Relaxed structures: I-42d MgGeAs2(001) on Fd-3m Si(100)

2 cells of MgGeAs2(001) on 5 of Si(100), with [1-10] along [01-3]; the film is strained by +2.1% and +2.1% in the plane and −3.0% along its normal. The learned potential PET-MAD placed the film on the substrate, for up to three pairs of terminations. DFT then relaxed up to 6 Å on each side of the interface, with the rest of the substrate held and the rest of the film rigid, and the same atoms of each slab alone.

The interface (32 As, 16 Ge, 10 H, 16 Mg and 85 Si atoms), relaxed in r2SCAN+rVV10:
159
Lattice="3.8403 7.6806 0 -7.6806 3.8403 0 0 0 60.48" pbc="T T F"
H -1.918 1.659 7.441
H -5.758 5.5 7.441
H -1.918 5.5 7.441
H 1.923 5.5 7.441
H -1.918 9.34 7.441
H -5.766 3.691 8.59
H -1.926 3.691 8.59
H -5.766 7.531 8.59
H -1.926 7.531 8.59
H 1.915 7.531 8.59
Si -1.921 2.223 8.814
Si -5.761 6.063 8.814
Si -1.92 6.063 8.814
Si 1.92 6.063 8.814
Si -1.921 9.904 8.814
Si -0.001 1.895 10.105
Si -3.842 5.736 10.105
Si -0.001 5.736 10.105
Si -3.842 9.576 10.105
Si -0.001 9.576 10.105
Si -3.84 3.818 11.462
Si 0 3.818 11.462
Si -3.84 7.658 11.462
Si 0 7.658 11.462
Si -3.84 11.498 11.462
Si -5.761 3.842 12.818
Si -1.921 3.842 12.818
Si 1.92 3.842 12.818
Si -1.921 7.683 12.818
Si 1.92 7.683 12.818
Si -1.92 1.92 14.173
Si -5.76 5.76 14.173
Si -1.92 5.76 14.173
Si 1.92 5.76 14.173
Si -1.92 9.601 14.173
Si -3.84 1.92 15.53
Si 0 1.92 15.53
Si -3.84 5.76 15.53
Si 0 5.76 15.53
Si -3.84 9.601 15.53
Si 0 0 16.888
Si -3.84 3.84 16.888
Si 0 3.84 16.888
Si -3.84 7.681 16.888
Si 0 7.681 16.888
Si -5.76 3.84 18.246
Si -1.92 3.84 18.246
Si 1.92 3.84 18.246
Si -1.92 7.681 18.246
Si 1.92 7.681 18.246
Si -1.92 1.92 19.604
Si -5.76 5.76 19.604
Si -1.92 5.76 19.604
Si 1.92 5.76 19.604
Si -1.92 9.601 19.604
Si -3.84 1.92 20.961
Si 0 1.92 20.961
Si -3.84 5.76 20.961
Si 0 5.76 20.961
Si -3.84 9.601 20.961
Si 0 0 22.319
Si -3.84 3.84 22.319
Si 0 3.84 22.319
Si -3.84 7.681 22.319
Si 0 7.681 22.319
Si -5.76 3.84 23.677
Si -1.92 3.84 23.677
Si 1.92 3.84 23.677
Si -1.92 7.681 23.677
Si 1.92 7.681 23.677
Si -1.92 1.92 25.035
Si -5.76 5.76 25.035
Si -1.92 5.76 25.035
Si 1.92 5.76 25.035
Si -1.92 9.601 25.035
Si -3.843 5.839 26.334
Si 0.013 1.976 26.431
Si 0.011 5.657 26.406
Si -0.006 9.527 26.375
Si -3.852 9.653 26.427
Si -3.81 3.873 27.536
Si 0.015 7.548 27.724
Si -0.006 0.086 27.788
Si -3.876 7.714 27.771
Si 0.013 3.823 27.946
Si -5.633 3.893 28.96
Si -2.089 3.791 29.081
Si -1.928 7.579 29.061
Si 1.892 7.742 29.129
Si -5.666 7.693 29.353
Si -1.331 9.584 30.094
Si -2.72 1.921 30.402
Si -2.584 5.697 30.392
Si -5.073 5.618 30.52
Si 2.26 5.931 30.584
As -3.108 9.89 31.662
As -1.3 5.22 32.348
Ge 0.729 6.741 32.369
Ge -6.097 4.358 32.605
Mg -2.12 2.542 32.813
Mg -4.111 8.064 33.2
As -4.342 3.305 34.03
As -0.226 1.228 34.099
As -2.24 6.614 34.105
As 1.54 5.323 34.234
Mg -1.134 8.76 35.309
Mg 0.604 3.252 35.531
Ge -3.355 4.992 35.498
Ge 2.751 7.005 35.474
As -1.517 4.082 36.827
As 0.914 7.973 36.788
As -3.17 9.746 36.774
As -5.033 6.105 36.852
Ge -2.208 2.181 38.159
Mg -6.05 4.1 38.159
Mg -0.289 6.02 38.159
Ge -4.128 7.941 38.159
As -0.339 1.373 39.5
As -4.077 2.988 39.5
As 1.683 4.908 39.5
As -2.259 7.133 39.5
Ge 0.673 3.141 40.843
Mg -3.167 5.059 40.84
Mg 2.593 6.979 40.84
Ge -1.247 8.901 40.843
As -1.095 4.151 42.183
As -5.239 5.97 42.183
As 0.521 7.89 42.183
As -3.015 9.911 42.183
Mg -2.209 2.18 43.525
Ge -6.048 4.101 43.526
Ge -0.287 6.021 43.526
Mg -4.13 7.94 43.525
As -0.237 1.068 44.866
As -4.179 3.293 44.867
As 1.581 5.213 44.867
As -2.157 6.828 44.866
Mg 0.673 3.139 46.207
Ge -3.167 5.061 46.21
Ge 2.593 6.981 46.21
Mg -1.247 8.899 46.207
As -1.399 4.05 47.55
As -4.935 6.071 47.55
As 0.825 7.991 47.55
As -3.319 9.81 47.55
Ge -2.215 2.207 48.865
Mg -6.046 4.064 48.938
Mg -0.286 5.984 48.938
Ge -4.135 7.967 48.865
As -0.381 1.372 50.233
As -2.301 7.133 50.233
As -4.015 3.022 50.322
As 1.745 4.942 50.322
Ge 1.156 2.831 51.386
Ge -0.764 8.592 51.386
Mg -3.514 5.316 51.679
Mg 2.247 7.236 51.679
As -5.674 5.399 53.054
As 0.086 7.319 53.054

The strained slab of I-42d MgGeAs2(001) alone (32 As, 16 Ge and 16 Mg atoms), relaxed in r2SCAN+rVV10:
64
Lattice="3.8403 7.6806 0 -7.6806 3.8403 0 0 0 35.84" pbc="T T F"
As -2.334 9.68 7.126
As -1.72 5.468 7.676
Mg -4.133 8.629 8.585
Ge -6.2 3.628 8.685
Ge -0.039 6.978 8.666
Mg -1.878 3.028 8.765
As -2.549 6.702 9.624
As -0.26 1.093 9.811
As 1.401 5.341 9.889
As -4.191 3.292 9.954
Mg -1.166 8.699 10.955
Mg 0.732 3.147 11.189
Ge 2.631 6.948 11.247
Ge -3.247 5.054 11.306
As -1.383 4.047 12.533
As -3.195 9.741 12.484
As -4.973 6.081 12.629
As 0.848 7.975 12.558
Ge -2.199 2.178 13.899
Mg -6.041 4.097 13.899
Mg -0.281 6.018 13.899
Ge -4.119 7.939 13.899
As -0.331 1.37 15.241
As -4.069 2.986 15.24
As 1.692 4.906 15.24
As -2.251 7.131 15.241
Ge 0.682 3.139 16.584
Mg -3.159 5.056 16.581
Mg 2.602 6.976 16.581
Ge -1.239 8.899 16.584
As -1.086 4.148 17.924
As -5.231 5.968 17.924
As 0.53 7.888 17.924
As -3.007 9.909 17.924
Mg -2.201 2.177 19.265
Ge -6.039 4.098 19.266
Ge -0.279 6.019 19.266
Mg -4.121 7.938 19.265
As -0.229 1.065 20.607
As -4.171 3.291 20.607
As 1.589 5.211 20.607
As -2.149 6.826 20.607
Mg 0.681 3.136 21.947
Mg -1.239 8.896 21.947
Ge -3.159 5.059 21.95
Ge 2.602 6.979 21.95
As -1.39 4.047 23.29
As -4.927 6.068 23.29
As 0.834 7.988 23.29
As -3.311 9.808 23.29
Ge -2.207 2.204 24.605
Ge -4.127 7.965 24.605
Mg -6.038 4.061 24.679
Mg -0.278 5.982 24.679
As -0.373 1.37 25.973
As -2.293 7.13 25.973
As -4.007 3.02 26.062
As 1.754 4.94 26.062
Ge 1.164 2.829 27.126
Ge -0.756 8.589 27.126
Mg -3.505 5.313 27.419
Mg 2.255 7.234 27.419
As -5.666 5.396 28.794
As 0.095 7.316 28.794
